Relaxed structures from a DFT study of these cases:
- H2O adsorbed on a full inhibitor layer of butanethiol (bound by BuSH → C4H9S* + ½ H2; 5.7 per nm²) on bare Ru(0001)
- the reaction C4H9S* + H2O → BuSH + OH* at a full inhibitor layer of butanethiol (bound by BuSH → C4H9S* + ½ H2; 5.7 per nm²) on bare Ru(0001)

They can include metastable forms and reference structures, such as a clean host or a free molecule. Learned potentials proposed many of the starting structures, and made any amorphous part.

A slab (C36H83ORu100S9), relaxed in r2SCAN+rVV10 with the first 50 atoms held:
229
Lattice="13.485 0 0 -6.7425 11.6784 0 0 0 30" pbc="T T F"
Ru 0 1.557 6
Ru 2.697 1.557 6
Ru 5.394 1.557 6
Ru 8.091 1.557 6
Ru 10.788 1.557 6
Ru -1.349 3.893 6
Ru 1.348 3.893 6
Ru 4.045 3.893 6
Ru 6.742 3.893 6
Ru 9.439 3.893 6
Ru -2.697 6.229 6
Ru 0 6.229 6
Ru 2.697 6.229 6
Ru 5.394 6.229 6
Ru 8.091 6.229 6
Ru -4.046 8.564 6
Ru -1.349 8.564 6
Ru 1.348 8.564 6
Ru 4.045 8.564 6
Ru 6.742 8.564 6
Ru -5.394 10.9 6
Ru -2.697 10.9 6
Ru 0 10.9 6
Ru 2.697 10.9 6
Ru 5.394 10.9 6
Ru 1.348 0.779 8.126
Ru 4.045 0.779 8.126
Ru 6.742 0.779 8.126
Ru 9.439 0.779 8.126
Ru 12.136 0.779 8.126
Ru 0 3.114 8.126
Ru 2.697 3.114 8.126
Ru 5.394 3.114 8.126
Ru 8.091 3.114 8.126
Ru 10.788 3.114 8.126
Ru -1.349 5.45 8.126
Ru 1.348 5.45 8.126
Ru 4.045 5.45 8.126
Ru 6.742 5.45 8.126
Ru 9.439 5.45 8.126
Ru -2.697 7.786 8.126
Ru 0 7.786 8.126
Ru 2.697 7.786 8.126
Ru 5.394 7.786 8.126
Ru 8.091 7.786 8.126
Ru -4.046 10.121 8.126
Ru -1.349 10.121 8.126
Ru 1.348 10.121 8.126
Ru 4.045 10.121 8.126
Ru 6.742 10.121 8.126
Ru 0.009 1.551 10.245
Ru 5.397 1.57 10.245
Ru 8.085 1.557 10.242
Ru 10.785 1.56 10.237
Ru -1.363 3.891 10.246
Ru 1.356 3.89 10.24
Ru 4.058 3.888 10.246
Ru -2.698 6.234 10.25
Ru -0.006 6.223 10.229
Ru 2.696 6.241 10.234
Ru 5.408 6.235 10.243
Ru 8.091 6.223 10.245
Ru -4.052 8.57 10.238
Ru 1.348 8.558 10.25
Ru 4.05 8.568 10.231
Ru -2.705 10.902 10.243
Ru 0.006 10.906 10.246
Ru 2.702 10.901 10.228
Ru 2.703 1.573 10.251
Ru 6.717 3.883 10.273
Ru 9.441 3.893 10.254
Ru -1.35 8.553 10.251
Ru 6.737 8.569 10.264
Ru -5.39 10.903 10.254
Ru 5.395 10.898 10.255
Ru 1.355 0.782 12.325
Ru 4.032 0.759 12.298
Ru 6.792 0.769 12.311
Ru 9.439 0.762 12.294
Ru 12.139 0.776 12.307
Ru 0.021 3.141 12.3
Ru 2.666 3.115 12.331
Ru 8.083 3.147 12.314
Ru 10.778 3.107 12.321
Ru -1.351 5.443 12.324
Ru 4.036 5.44 12.267
Ru 9.412 5.422 12.322
Ru 1.335 5.467 12.298
Ru 6.743 5.477 12.286
Ru -2.695 7.758 12.319
Ru 0.008 7.804 12.32
Ru 2.698 7.765 12.316
Ru 5.422 7.768 12.342
Ru 8.063 7.763 12.319
Ru -4.025 10.123 12.325
Ru -1.346 10.112 12.301
Ru 1.337 10.132 12.31
Ru 4.042 10.112 12.314
Ru 6.745 10.174 12.342
Ru 5.39 3.153 12.573
S 5.414 1.329 14.022
S 10.706 1.531 14.043
S 0.028 4.67 14.043
S -4.077 8.513 14
S 4.04 8.556 14.018
S 3.856 4.14 14.143
S 0.048 9.3 14.069
S 8.661 4.312 14.284
S -5.825 11.323 14.291
H -2.193 6.583 14.91
H -0.229 1.587 15.183
H -3.015 5.374 15.218
H 7.325 6.153 15.174
H 2.906 5.944 15.349
H 6.511 4.585 15.36
H 8.861 1.521 15.537
C 7.467 5.106 15.463
H 4.671 5.957 15.474
C 0.08 0.636 15.615
C 3.781 5.329 15.578
H 6.044 9.612 15.551
C 9.917 1.292 15.702
O -2.533 6.086 15.674
C 4.855 1.301 15.772
H 3.968 1.94 15.78
C 0.108 4.27 15.835
C -4.354 8.536 15.815
H 1.422 8.454 15.816
C 4.092 8.834 15.849
C 0.444 8.939 15.834
H 12.672 0.088 15.923
H 10.019 0.221 15.902
H 4.529 0.269 15.917
H 0.944 3.569 15.919
H 8.182 9.058 15.944
H -0.826 3.738 16.027
H -2.272 8.959 16.033
H 3.487 9.73 16.006
H 9.038 7.486 16.092
H -0.297 8.212 16.172
H 3.596 7.984 16.319
H 6.027 8.055 16.336
C 5.521 9.027 16.315
H 1.156 10.908 16.278
H 1.883 1.46 16.425
H 10.398 3.197 16.544
H -0.556 6.166 16.51
H -3.326 10.284 16.495
H -0.573 10.686 16.463
H 6.15 2.775 16.647
H 1.195 5.973 16.584
C -3.205 9.197 16.552
H 6.791 1.148 16.705
C 0.394 10.213 16.651
C 1.065 0.811 16.762
C 5.871 1.729 16.809
C 10.524 2.138 16.797
C 0.242 5.467 16.752
H 11.597 1.948 16.86
C 3.704 4.674 16.94
C 8.056 4.967 16.862
H 9.067 5.386 16.872
H 2.828 4.017 17
H -5.211 11.525 16.993
H 8.161 3.903 17.104
H 4.58 4.037 17.088
H 7.057 6.696 17.63
C 5.643 9.733 17.668
H 5 10.622 17.653
H -0.044 2.333 17.807
H 6.665 10.109 17.764
C 7.231 5.659 17.936
H 2.741 6.316 17.944
H 4.485 6.418 17.906
C 0.445 1.383 18.034
H 6.245 5.191 18
C 3.654 5.722 18.049
H -2.913 7.661 18.01
C -3.11 8.74 18.006
C 9.88 1.85 18.149
H 8.798 1.994 18.065
H 2.182 8.566 18.104
C 5.283 1.548 18.208
C 0.092 5.061 18.217
C 0.558 9.999 18.155
H 4.339 2.098 18.266
H -0.835 4.486 18.32
H 2.707 10.238 18.263
H 5.021 0.492 18.351
H -0.344 0.711 18.387
H 10.025 0.792 18.403
H 8.257 8.525 18.439
H 0.905 4.387 18.508
H -2.245 9.221 18.471
H -0.19 9.277 18.498
C 1.939 9.524 18.568
H 0.332 10.941 18.665
H 2.231 2.32 18.817
C -4.353 9.045 18.831
H -4.574 10.116 18.824
H -0.795 6.91 18.901
H 4.305 8.482 18.851
C 5.314 8.889 18.892
H 10.315 3.786 19.013
H 6.006 8.05 18.989
C 1.47 1.604 19.136
H 0.955 6.848 19.109
H 6.508 3.051 19.17
C 0.04 6.254 19.16
C 6.206 2.012 19.325
C 10.433 2.729 19.261
C 7.905 5.636 19.301
H 8.886 6.115 19.256
H 1.986 0.675 19.395
H 7.117 1.412 19.369
H 11.499 2.541 19.414
C 3.723 5.135 19.452
H 2.884 4.463 19.645
H 4.644 4.563 19.594
H 8.056 4.613 19.651
H 2.012 9.395 19.65
H 5.393 9.486 19.805
H -4.227 8.737 19.871
H 1.007 1.995 20.045
H 7.311 6.162 20.053
H 9.923 2.548 20.21
H -0.092 5.938 20.197
H 3.699 5.921 20.21
H 5.716 1.948 20.299

A slab (C36H83ORu100S9), relaxed in r2SCAN+rVV10 with the first 50 atoms held:
229
Lattice="13.485 0 0 -6.7425 11.6784 0 0 0 30" pbc="T T F"
Ru 0 1.557 6
Ru 2.697 1.557 6
Ru 5.394 1.557 6
Ru 8.091 1.557 6
Ru 10.788 1.557 6
Ru -1.349 3.893 6
Ru 1.348 3.893 6
Ru 4.045 3.893 6
Ru 6.742 3.893 6
Ru 9.439 3.893 6
Ru -2.697 6.229 6
Ru 0 6.229 6
Ru 2.697 6.229 6
Ru 5.394 6.229 6
Ru 8.091 6.229 6
Ru -4.046 8.564 6
Ru -1.349 8.564 6
Ru 1.348 8.564 6
Ru 4.045 8.564 6
Ru 6.742 8.564 6
Ru -5.394 10.9 6
Ru -2.697 10.9 6
Ru 0 10.9 6
Ru 2.697 10.9 6
Ru 5.394 10.9 6
Ru 1.348 0.779 8.126
Ru 4.045 0.779 8.126
Ru 6.742 0.779 8.126
Ru 9.439 0.779 8.126
Ru 12.136 0.779 8.126
Ru 0 3.114 8.126
Ru 2.697 3.114 8.126
Ru 5.394 3.114 8.126
Ru 8.091 3.114 8.126
Ru 10.788 3.114 8.126
Ru -1.349 5.45 8.126
Ru 1.348 5.45 8.126
Ru 4.045 5.45 8.126
Ru 6.742 5.45 8.126
Ru 9.439 5.45 8.126
Ru -2.697 7.786 8.126
Ru 0 7.786 8.126
Ru 2.697 7.786 8.126
Ru 5.394 7.786 8.126
Ru 8.091 7.786 8.126
Ru -4.046 10.121 8.126
Ru -1.349 10.121 8.126
Ru 1.348 10.121 8.126
Ru 4.045 10.121 8.126
Ru 6.742 10.121 8.126
Ru 0.008 1.551 10.247
Ru 5.395 1.572 10.246
Ru 8.086 1.557 10.242
Ru 10.785 1.561 10.238
Ru -1.363 3.893 10.247
Ru 1.355 3.889 10.24
Ru 4.057 3.889 10.247
Ru -0.007 6.224 10.227
Ru 2.695 6.24 10.234
Ru 5.408 6.237 10.246
Ru 8.091 6.226 10.245
Ru -4.052 8.57 10.238
Ru -1.349 8.554 10.248
Ru 1.35 8.559 10.248
Ru 4.051 8.568 10.231
Ru -2.706 10.904 10.238
Ru 0.006 10.908 10.244
Ru 2.702 10.902 10.23
Ru 2.7 1.572 10.252
Ru 6.716 3.884 10.271
Ru 9.442 3.894 10.254
Ru -2.699 6.233 10.251
Ru 6.739 8.57 10.266
Ru -5.39 10.905 10.255
Ru 5.395 10.898 10.256
Ru 1.353 0.782 12.331
Ru 4.033 0.759 12.294
Ru 6.79 0.77 12.31
Ru 9.439 0.764 12.294
Ru 12.137 0.777 12.31
Ru 0.019 3.141 12.301
Ru 2.665 3.116 12.333
Ru 8.08 3.148 12.312
Ru 10.777 3.107 12.323
Ru -1.352 5.443 12.325
Ru 4.036 5.442 12.269
Ru 9.409 5.426 12.325
Ru 1.334 5.467 12.297
Ru 6.746 5.478 12.287
Ru -2.689 7.757 12.316
Ru 0.008 7.805 12.316
Ru 2.698 7.766 12.314
Ru 5.424 7.77 12.346
Ru 8.076 7.771 12.323
Ru -4.022 10.127 12.322
Ru -1.347 10.112 12.295
Ru 1.341 10.134 12.31
Ru 4.042 10.112 12.315
Ru 6.747 10.174 12.345
Ru 5.387 3.151 12.563
S 5.405 1.331 14.021
S 0.021 4.671 14.042
S -4.051 8.527 14.01
S 4.025 8.554 14.019
S 10.691 1.539 14.051
S 3.843 4.145 14.146
S 0.028 9.311 14.054
S 8.622 4.327 14.283
S -5.841 11.322 14.301
H -2.257 6.591 14.925
H -0.226 1.587 15.21
H -3.065 5.376 15.246
H 7.247 6.143 15.174
H 6.463 4.562 15.35
H 2.831 5.918 15.355
H 8.808 1.554 15.501
C 7.408 5.099 15.46
H 4.593 5.961 15.515
C 0.037 0.614 15.623
C 3.713 5.317 15.594
H 5.945 9.64 15.617
C 9.856 1.308 15.691
H 3.917 1.93 15.749
O -2.586 6.095 15.695
C 4.804 1.291 15.756
C 0.064 4.246 15.829
C -4.514 8.468 15.783
C 0.308 8.908 15.825
H 7.989 8.941 15.81
H 12.598 0.088 15.875
H 9.936 0.235 15.891
H 4.474 0.257 15.89
H 0.897 3.543 15.922
H 1.269 8.391 15.855
C 4 8.831 15.852
H -0.875 3.712 15.993
H 8.89 7.405 16.006
H 3.376 9.718 15.986
H -0.476 8.201 16.102
H 3.5 7.973 16.303
H 1.028 10.862 16.331
H 5.928 8.075 16.391
C 5.412 9.041 16.363
H 1.849 1.314 16.535
H -0.614 6.137 16.491
H -3.532 10.221 16.529
H -0.707 10.646 16.482
H 10.332 3.206 16.551
H 1.133 5.94 16.618
H -2.541 8.759 16.588
H 6.728 1.134 16.712
H 6.086 2.761 16.655
C -3.554 9.145 16.735
C 0.254 10.163 16.671
C 0.968 0.726 16.823
C 5.805 1.713 16.809
C 10.453 2.146 16.798
C 0.174 5.436 16.756
H 11.525 1.954 16.868
C 3.626 4.641 16.945
C 7.986 4.964 16.866
H 9 5.376 16.886
H 2.761 3.969 16.986
H 8.082 3.9 17.111
H 4.511 4.015 17.093
H -5.393 11.409 17.085
H 7.037 6.715 17.651
C 5.493 9.736 17.724
H 4.827 10.608 17.711
H -0.052 2.351 17.791
H 6.503 10.14 17.839
H 6.144 5.236 17.939
C 7.151 5.662 17.93
H 4.359 6.387 17.95
C 0.309 1.353 18.048
H 8.715 1.992 18.049
H 2.619 6.234 17.991
C 9.797 1.85 18.142
C 3.549 5.663 18.077
H 2.075 8.527 18.092
C 5.206 1.519 18.2
C -0.025 5.031 18.215
C -4.01 8.875 18.169
H -5.089 9.063 18.241
C 0.396 9.897 18.169
H 4.943 0.463 18.325
H 12.908 0.77 18.322
H 4.261 2.07 18.258
H -0.93 4.419 18.281
H 2.533 10.211 18.324
H 9.942 0.792 18.393
H -3.877 7.808 18.374
H -0.33 9.133 18.462
H 0.802 4.396 18.552
C 1.787 9.456 18.587
H 0.124 10.806 18.714
H -1.034 6.837 18.834
H 4.184 8.427 18.876
C 5.18 8.866 18.933
H 2.144 2.014 18.992
H 10.215 3.784 19.022
H 5.898 8.047 19.019
H -3.433 10.772 19.034
C -0.175 6.232 19.138
H 0.709 6.873 19.112
C 1.244 1.448 19.244
H 6.423 3.005 19.196
H -2.214 9.513 19.21
C -3.288 9.705 19.218
C 6.122 1.963 19.329
C 10.337 2.725 19.265
C 7.762 5.569 19.321
H 8.759 6.015 19.342
H 7.033 1.361 19.365
H 11.402 2.542 19.425
C 3.64 5.04 19.462
H 1.561 0.457 19.578
H 2.837 4.317 19.627
H 4.589 4.514 19.595
H 7.868 4.53 19.641
H 1.848 9.288 19.665
H 5.231 9.449 19.855
H 0.763 1.946 20.09
H 7.149 6.085 20.064
H 9.819 2.536 20.208
H 3.569 5.8 20.244
H -0.331 5.925 20.175
H -3.657 9.487 20.223
H 5.628 1.88 20.3

A slab (C36H81Ru100S9), relaxed in r2SCAN+rVV10 with the first 50 atoms held:
226
Lattice="13.485 0 0 -6.7425 11.6784 0 0 0 30" pbc="T T F"
Ru 0 1.557 6
Ru 2.697 1.557 6
Ru 5.394 1.557 6
Ru 8.091 1.557 6
Ru 10.788 1.557 6
Ru -1.349 3.893 6
Ru 1.348 3.893 6
Ru 4.045 3.893 6
Ru 6.742 3.893 6
Ru 9.439 3.893 6
Ru -2.697 6.229 6
Ru 0 6.229 6
Ru 2.697 6.229 6
Ru 5.394 6.229 6
Ru 8.091 6.229 6
Ru -4.046 8.564 6
Ru -1.349 8.564 6
Ru 1.348 8.564 6
Ru 4.045 8.564 6
Ru 6.742 8.564 6
Ru -5.394 10.9 6
Ru -2.697 10.9 6
Ru 0 10.9 6
Ru 2.697 10.9 6
Ru 5.394 10.9 6
Ru 1.348 0.779 8.126
Ru 4.045 0.779 8.126
Ru 6.742 0.779 8.126
Ru 9.439 0.779 8.126
Ru 12.136 0.779 8.126
Ru 0 3.114 8.126
Ru 2.697 3.114 8.126
Ru 5.394 3.114 8.126
Ru 8.091 3.114 8.126
Ru 10.788 3.114 8.126
Ru -1.349 5.45 8.126
Ru 1.348 5.45 8.126
Ru 4.045 5.45 8.126
Ru 6.742 5.45 8.126
Ru 9.439 5.45 8.126
Ru -2.697 7.786 8.126
Ru 0 7.786 8.126
Ru 2.697 7.786 8.126
Ru 5.394 7.786 8.126
Ru 8.091 7.786 8.126
Ru -4.046 10.121 8.126
Ru -1.349 10.121 8.126
Ru 1.348 10.121 8.126
Ru 4.045 10.121 8.126
Ru 6.742 10.121 8.126
Ru 2.691 1.559 10.245
Ru 5.392 1.552 10.234
Ru 8.084 1.551 10.241
Ru 10.786 1.561 10.244
Ru 4.053 3.89 10.242
Ru 6.735 3.903 10.246
Ru -0.008 6.216 10.232
Ru 2.691 6.23 10.244
Ru 5.405 6.243 10.235
Ru 8.085 6.228 10.24
Ru -4.046 8.568 10.239
Ru -1.342 8.555 10.243
Ru 4.055 8.567 10.234
Ru -2.705 10.902 10.239
Ru 0.003 10.905 10.246
Ru 2.7 10.895 10.23
Ru 0.005 1.565 10.278
Ru -1.351 3.898 10.271
Ru 1.342 3.887 10.255
Ru 9.454 3.889 10.255
Ru -2.692 6.226 10.25
Ru 1.353 8.55 10.25
Ru 6.737 8.569 10.261
Ru -5.394 10.902 10.261
Ru 5.4 10.907 10.251
Ru 1.354 0.772 12.345
Ru 4.056 0.781 12.288
Ru 6.751 0.777 12.32
Ru 9.429 0.766 12.273
Ru 12.123 0.781 12.318
Ru 2.673 3.098 12.311
Ru 5.385 3.105 12.308
Ru 8.059 3.133 12.292
Ru 10.771 3.092 12.34
Ru 4.06 5.436 12.283
Ru 6.779 5.446 12.305
Ru 1.411 5.456 12.32
Ru 9.432 5.454 12.308
Ru -2.666 7.746 12.314
Ru 0.009 7.802 12.31
Ru 2.71 7.787 12.32
Ru 5.435 7.775 12.337
Ru 8.1 7.788 12.308
Ru -4.019 10.118 12.324
Ru -1.339 10.102 12.299
Ru 1.355 10.124 12.308
Ru 4.053 10.108 12.302
Ru 6.744 10.168 12.341
Ru -0.041 3.149 12.37
Ru -1.325 5.431 12.351
S -4.021 8.48 14.032
S 4.017 8.598 14.046
S 10.505 1.541 14.137
S 5.336 1.552 14.066
S 8.066 4.62 14.145
S 2.846 4.728 14.088
S -0.015 9.34 14.062
S -0.458 4.534 14.332
S -5.87 11.281 14.305
H -0.04 1.603 15.302
H 8.438 1.97 15.294
H 10.788 4.172 15.265
H 5.988 4.474 15.344
H 8.926 0.279 15.417
H 6.672 6.107 15.432
C 9.274 1.309 15.533
H 3.482 1.753 15.529
C 6.901 5.044 15.542
H 4.199 0.133 15.605
C -0.028 0.556 15.615
C 4.422 1.204 15.635
H 1.776 6.2 15.617
H 12.426 0.198 15.651
C -1.686 4.174 15.674
C 2.654 5.56 15.723
H -1.038 8.001 15.719
C -4.641 8.112 15.726
H 7.786 8.385 15.692
C -0.128 8.605 15.741
H 3.366 10.145 15.738
H 3.551 6.176 15.835
H 8.927 7.025 15.813
H 0.725 7.927 15.817
C 3.746 9.122 15.807
H -1.45 3.167 16.026
H 5.828 9.532 16.056
H 2.96 8.474 16.201
H -1.989 6.136 16.501
C 5.023 9.052 16.623
H 1.595 3.973 16.69
H -3.95 9.914 16.657
H 1.76 0.575 16.809
H 5.434 2.673 16.829
C -1.52 5.189 16.798
H 5.314 8.002 16.752
C -3.92 8.835 16.843
H -1.013 10.275 16.762
H 0.744 10.284 16.754
C 0.692 0.362 16.94
H 6.149 1.069 16.899
H 10.875 1.136 16.945
C 5.193 1.604 16.873
C 9.871 1.569 16.899
H 3.341 3.899 16.905
C 2.486 4.586 16.869
C 7.521 4.723 16.886
H 8.515 5.182 16.947
H -0.454 5.409 16.94
H -2.865 8.542 16.865
C -0.131 9.631 16.854
H 9.996 2.643 17.047
H 7.679 3.641 16.972
H -6.114 10.988 17.24
H 0.321 2.297 17.791
H 4.644 10.789 17.827
H 2.203 11.586 17.893
C 9.031 0.992 18.032
C 0.133 1.249 18.05
H 8.011 1.387 17.973
H 10.311 4.512 18.012
H 5.672 4.772 17.992
H 6.533 6.3 17.963
C 4.874 9.73 17.987
H 12.53 1.143 18.09
C 4.392 1.307 18.137
H 3.414 1.794 18.057
C -2.103 4.712 18.127
C 6.673 5.216 18.055
H 1.583 6.097 18.102
H 7.844 8.766 18.125
H 4.187 0.23 18.182
C 2.363 5.333 18.196
C -4.575 8.516 18.185
C -0.124 8.947 18.218
H -0.991 8.282 18.285
H 0.754 8.292 18.285
H -1.645 3.751 18.391
H 3.297 5.875 18.384
H 8.954 7.433 18.357
H 2.819 9.165 18.425
H 5.839 9.704 18.504
C 3.81 9.107 18.88
H -2.402 6.653 19.045
H 4.026 8.051 19.067
H 1.081 3.924 19.227
H -4.007 10.336 19.209
C -1.897 5.708 19.259
H -1.008 10.571 19.347
C 0.713 0.931 19.421
H 1.799 1.047 19.432
C 9.617 1.29 19.406
C 5.089 1.764 19.41
H 5.225 2.848 19.41
C 2.043 4.422 19.372
C 7.309 4.89 19.4
H -0.835 5.926 19.403
C -3.94 9.255 19.354
C -0.128 9.924 19.384
H 0.755 10.568 19.362
H 10.621 0.868 19.506
H 6.077 1.307 19.505
H 2.802 3.644 19.488
H 7.466 3.814 19.506
H 8.284 5.375 19.496
H -2.883 9 19.456
H 9.696 2.368 19.571
H -6.253 11.578 19.705
H 3.757 9.614 19.846
H 9.001 0.873 20.207
H 0.302 1.587 20.192
H 6.687 5.221 20.234
H -2.293 5.329 20.205
H 4.513 1.5 20.3
H 1.992 4.98 20.309
H -4.433 9.015 20.298
H -0.138 9.402 20.343

A slab (C32H73ORu100S8), relaxed in r2SCAN+rVV10 with the first 50 atoms held:
214
Lattice="13.485 0 0 -6.7425 11.6784 0 0 0 30" pbc="T T F"
Ru 0 1.557 6
Ru 2.697 1.557 6
Ru 5.394 1.557 6
Ru 8.091 1.557 6
Ru 10.788 1.557 6
Ru -1.349 3.893 6
Ru 1.348 3.893 6
Ru 4.045 3.893 6
Ru 6.742 3.893 6
Ru 9.439 3.893 6
Ru -2.697 6.229 6
Ru 0 6.229 6
Ru 2.697 6.229 6
Ru 5.394 6.229 6
Ru 8.091 6.229 6
Ru -4.046 8.564 6
Ru -1.349 8.564 6
Ru 1.348 8.564 6
Ru 4.045 8.564 6
Ru 6.742 8.564 6
Ru -5.394 10.9 6
Ru -2.697 10.9 6
Ru 0 10.9 6
Ru 2.697 10.9 6
Ru 5.394 10.9 6
Ru 1.348 0.779 8.126
Ru 4.045 0.779 8.126
Ru 6.742 0.779 8.126
Ru 9.439 0.779 8.126
Ru 12.136 0.779 8.126
Ru 0 3.114 8.126
Ru 2.697 3.114 8.126
Ru 5.394 3.114 8.126
Ru 8.091 3.114 8.126
Ru 10.788 3.114 8.126
Ru -1.349 5.45 8.126
Ru 1.348 5.45 8.126
Ru 4.045 5.45 8.126
Ru 6.742 5.45 8.126
Ru 9.439 5.45 8.126
Ru -2.697 7.786 8.126
Ru 0 7.786 8.126
Ru 2.697 7.786 8.126
Ru 5.394 7.786 8.126
Ru 8.091 7.786 8.126
Ru -4.046 10.121 8.126
Ru -1.349 10.121 8.126
Ru 1.348 10.121 8.126
Ru 4.045 10.121 8.126
Ru 6.742 10.121 8.126
Ru 0.011 1.548 10.243
Ru 8.085 1.544 10.241
Ru 2.698 1.559 10.239
Ru 1.36 3.881 10.246
Ru 4.04 3.894 10.235
Ru 6.732 3.891 10.247
Ru -2.697 6.234 10.234
Ru -0.009 6.22 10.225
Ru 2.699 6.23 10.249
Ru 5.4 6.236 10.249
Ru 8.094 6.228 10.242
Ru -4.049 8.57 10.239
Ru -1.348 8.558 10.24
Ru 1.349 8.55 10.242
Ru 4.046 8.568 10.235
Ru -0.006 10.915 10.239
Ru 5.383 1.553 10.256
Ru 10.777 1.551 10.251
Ru -1.361 3.891 10.251
Ru 9.447 3.882 10.258
Ru 6.737 8.566 10.268
Ru -5.393 10.897 10.259
Ru -2.708 10.911 10.252
Ru 2.709 10.924 10.268
Ru 5.393 10.897 10.256
Ru 1.354 0.777 12.325
Ru 4.06 0.763 12.283
Ru 6.754 0.794 12.309
Ru 12.132 0.766 12.303
Ru 0.02 3.139 12.304
Ru 2.7 3.093 12.333
Ru 5.4 3.097 12.317
Ru 10.79 3.128 12.328
Ru 8.059 3.172 12.294
Ru -1.351 5.433 12.319
Ru 4.051 5.412 12.299
Ru 9.426 5.426 12.324
Ru 1.344 5.468 12.303
Ru 6.754 5.481 12.272
Ru -2.673 7.747 12.299
Ru -0.004 7.815 12.309
Ru 2.694 7.756 12.321
Ru 5.417 7.765 12.347
Ru 8.071 7.758 12.324
Ru -4.015 10.117 12.34
Ru -1.35 10.143 12.313
Ru 1.34 10.091 12.271
Ru 4.054 10.106 12.332
Ru 6.748 10.166 12.347
Ru 9.352 0.765 12.5
S -4.016 8.442 14.001
S 4.025 8.537 14.024
O 7.829 0.754 14.086
S 10.881 1.509 14.079
S 3.966 3.927 14.104
S -0.045 4.674 14.059
S 0.048 9.346 14.053
S 8.659 4.312 14.286
S -5.742 11.252 14.271
H 7.811 1.67 14.41
H 6.424 4.624 15.195
H 7.327 6.152 15.167
H 0.071 1.56 15.3
H 2.63 5.47 15.319
C 7.393 5.085 15.403
H 9.261 0.561 15.56
C 3.545 4.94 15.605
H 1.28 8.011 15.555
C 0.242 0.544 15.655
C 10.307 0.824 15.719
H -1.322 3.535 15.662
H 4.355 5.672 15.688
C 0.394 8.636 15.704
H 5.971 9.544 15.682
C -0.476 4.215 15.781
C -4.32 8.299 15.808
H 4.132 11.579 15.85
H 12.769 0.085 15.892
H -0.45 7.978 15.915
C 4.031 8.671 15.868
H 8.15 8.684 15.942
H 9.174 7.226 16.016
H 3.38 9.519 16.096
H 0.382 3.652 16.161
H -1.603 5.986 16.217
H 3.567 7.759 16.253
H 5.975 7.919 16.324
H -3.263 10.092 16.325
C 5.446 8.876 16.374
H -2.328 8.621 16.546
H 1.409 10.342 16.536
H 2.139 0.933 16.594
H 10.023 2.749 16.601
H 2.609 3.372 16.741
C -0.819 5.378 16.687
C -3.327 9.053 16.666
C 7.829 4.837 16.841
H 0.057 6.023 16.811
C 0.589 9.665 16.798
C 1.176 0.472 16.85
C 10.482 1.79 16.869
C 3.371 4.148 16.883
H -0.308 10.289 16.886
H 11.544 1.985 17.049
H 8.889 5.103 16.953
H 4.302 3.626 17.133
H 7.764 3.762 17.054
H -5.349 11.097 17.058
H 5.941 5.422 17.694
H 7.155 6.688 17.685
H 2.039 5.595 17.754
C 5.505 9.451 17.788
H 5.041 10.445 17.78
H -2.249 4.353 17.912
C 7.007 5.617 17.86
H 8.778 1.057 17.954
H 0.492 2.194 17.951
C -1.295 4.87 18.047
C 2.967 5.077 18.028
H 1.726 8.284 17.991
C 0.606 1.116 18.11
C 9.841 1.246 18.142
H 3.726 5.86 18.136
C -3.741 9.003 18.136
C 0.868 8.956 18.12
H 6.554 9.613 18.056
H -4.745 9.428 18.237
H -0.405 0.729 18.289
H 0.019 8.304 18.348
H 10.284 0.27 18.375
H -0.592 4.115 18.419
H -3.832 7.958 18.454
H -2.065 6.785 18.706
H 3.77 8.464 18.655
H -2.669 10.786 18.728
H 5.288 7.597 18.894
C 4.837 8.592 18.854
H -1.784 9.29 19.02
C -2.775 9.746 19.046
H 9.545 3.146 19.141
C -1.444 5.971 19.086
H 2.029 10.487 19.121
H 2.495 1.203 19.175
C 1.471 0.855 19.335
C 10.002 2.173 19.338
H 1.986 3.612 19.286
C 7.378 5.278 19.297
C 1.125 9.899 19.285
C 2.779 4.359 19.356
H -0.472 6.392 19.352
H 0.295 10.6 19.412
H 7.207 4.219 19.507
H 8.436 5.485 19.484
H 11.058 2.343 19.563
H -5.223 11.464 19.553
H 3.694 3.842 19.655
H 4.934 9.043 19.844
H -1.906 5.596 20.002
H 6.795 5.859 20.014
H -3.115 9.746 20.083
H 1.082 1.359 20.223
H 9.53 1.758 20.231
H 2.512 5.056 20.152
H 1.249 9.351 20.222
